Relaxed crystal structures

GdAg4Cd (F-43m), relaxed in r2SCAN:
{"group": "F-43m", "cell": {"a": 7.837}, "sites": [["Gd", "4a", 0, 0, 0], ["Ag", "16e", 0.6245, 0.6245, 0.6245], ["Cd", "4c", 0.25, 0.25, 0.25]]}

Ag4CdIn (F-43m), relaxed in r2SCAN:
{"group": "F-43m", "cell": {"a": 7.787}, "sites": [["In", "4a", 0, 0, 0], ["Ag", "16e", 0.6249, 0.6249, 0.6249], ["Cd", "4c", 0.25, 0.25, 0.25]]}

ZnCr5Se8 (C2/m), relaxed in r2SCAN:
{"group": "C2/m", "cell": {"a": 13.617, "b": 3.68, "c": 12.799, "beta": 118.8}, "sites": [["Zn", "2a", 0, 0, 0], ["Cr", "2c", 0, 0, 0.5], ["Cr", "4i", 0.2597, 0, 0.123], ["Cr", "4i", 0.2598, 0, 0.621], ["Se", "4i", 0.3683, 0, 0.3555], ["Se", "4i", 0.3622, 0, 0.8504], ["Se", "4i", 0.8745, 0, 0.6012], ["Se", "4i", 0.8722, 0, 0.0999]]}

AgCr2Se4 (Fd-3m), relaxed in r2SCAN:
{"group": "Fd-3m", "origin": 2, "cell": {"a": 10.673}, "sites": [["Ag", "8a", 0.125, 0.125, 0.125], ["Cr", "16d", 0.5, 0.5, 0.5], ["Se", "32e", 0.2634, 0.2634, 0.2634]]}
